Computed properties of Rb4SeS5 (Cm)

This crystal was derived from Fr2Se3 (Cmc21; itself a constructed crystal) by replacing 83.3% of the Se by S in an ordered pattern, then replacing Fr by Rb.

How was it computed?
Our DFT code relaxed the cell in r2SCAN, with our DFT code's soft PAW datasets, plane waves to 500 eV, Gaussian smearing of 0.02 eV. That geometry also served for the hybrid HSE06 (our DFT code). A copy was also relaxed with PBEsol (our DFT code).

Computing times, on virtual CPUs of a shared AMD EPYC server
Method | k-points | One run
r2SCAN (our DFT code) | 4×4×3 | 58 s on 1 CPU
PBEsol (our DFT code) | 4×4×3 | 35 s on 1 CPU
r2SCAN+D4 (our DFT code) | 4×4×3 | 42 s on 1 CPU
TM (VASP) | 4×4×3 | not given
HSE06 (our DFT code) | 2×2×2 | 41 s on 1 CPU
DD-RSH-CAM (VASP) | 2×2×2 | not given
One run is the wall time to compute the 10-atom cell from scratch, at fixed geometry with those k-points, plus any analysis of its bands, orbitals and charges, which differs between methods. One run of DD-RSH-CAM (VASP) leaves out the run for its permittivity.

The formation energy's elemental references include the S8 molecule.

Where are the atoms?
data_Rb4SeS5
_symmetry_space_group_name_H-M 'Cm'
_symmetry_Int_Tables_number 8
_cell_length_a 10.54
_cell_length_b 7.548
_cell_length_c 7.805
_cell_angle_alpha 90
_cell_angle_beta 90.52
_cell_angle_gamma 90
loop_
_atom_site_label
_atom_site_fract_x
_atom_site_fract_y
_atom_site_fract_z
S1 0.7045 0 0.1965
Se1 0.2909 0 0.6761
S2 0.1607 0.2765 0.3431
S3 0.3404 0.232 0.8419
Rb1 0.9246 0 0.5042
Rb2 0.0759 0 0.0044
Rb3 0.6058 0 0.7296
Rb4 0.3961 0 0.2181

What is known of its stability?
At 0 K, r2SCAN finds no imaginary vibration at the zone centre.

What does the calculation predict?
Property | Method and value
Band gap (eV) | r2SCAN gives 1.48, HSE06 gives 2.23, PBEsol gives 1.11
Formation energy (eV/atom) | r2SCAN gives −0.980, PBEsol gives −0.834
Volume per atom (Å³) | r2SCAN gives 31.05, PBEsol gives 29.45
Mean static permittivity | r2SCAN gives 6.9
Bulk modulus (GPa) | PBEsol gives 16
Harmonic-mean electron mass (m_e) | r2SCAN gives 0.610, PBEsol gives 0.574

In r2SCAN the valence edge is mainly S p. The hybrid DD-RSH-CAM in the program VASP disagrees on the band gap, giving 3.32 eV.